Relaxed crystal structures

Ag5ScF8 (C2), relaxed in r2SCAN:
{"group": "C2", "cell": {"a": 9.288, "b": 7.387, "c": 7.304, "beta": 125.28}, "sites": [["Ag", "2a", 0, 0, 0], ["Ag", "4c", 0.1651, 0.2394, 0.5369], ["Ag", "4c", 0.1529, 0.4824, 0.9847], ["Sc", "2b", 0, 0.7409, 0.5], ["F", "4c", 0.0014, 0.7455, 0.2222], ["F", "4c", 0.0998, 0.1985, 0.8355], ["F", "4c", 0.1862, 0.5468, 0.6512], ["F", "4c", 0.1973, 0.9223, 0.627]]}

Rb2KScF6 (I4/m), relaxed in r2SCAN:
{"group": "I4/m", "cell": {"a": 6.296, "c": 9.146}, "sites": [["Rb", "4d", 0, 0.5, 0.25], ["K", "2a", 0, 0, 0], ["Sc", "2b", 0, 0, 0.5], ["F", "4e", 0, 0, 0.2789], ["F", "8h", 0.2244, 0.3369, 0]]}

Na3ScF6 (P21/c), relaxed in r2SCAN:
{"group": "P2_1/c", "cell": {"a": 5.521, "b": 5.781, "c": 9.644, "beta": 123.7}, "sites": [["Na", "2a", 0, 0, 0], ["Na", "4e", 0.2205, 0.06, 0.74], ["Sc", "2d", 0.5, 0, 0.5], ["F", "4e", 0.1466, 0.1795, 0.445], ["F", "4e", 0.2479, 0.7133, 0.4199], ["F", "4e", 0.3964, 0.0678, 0.2676]]}
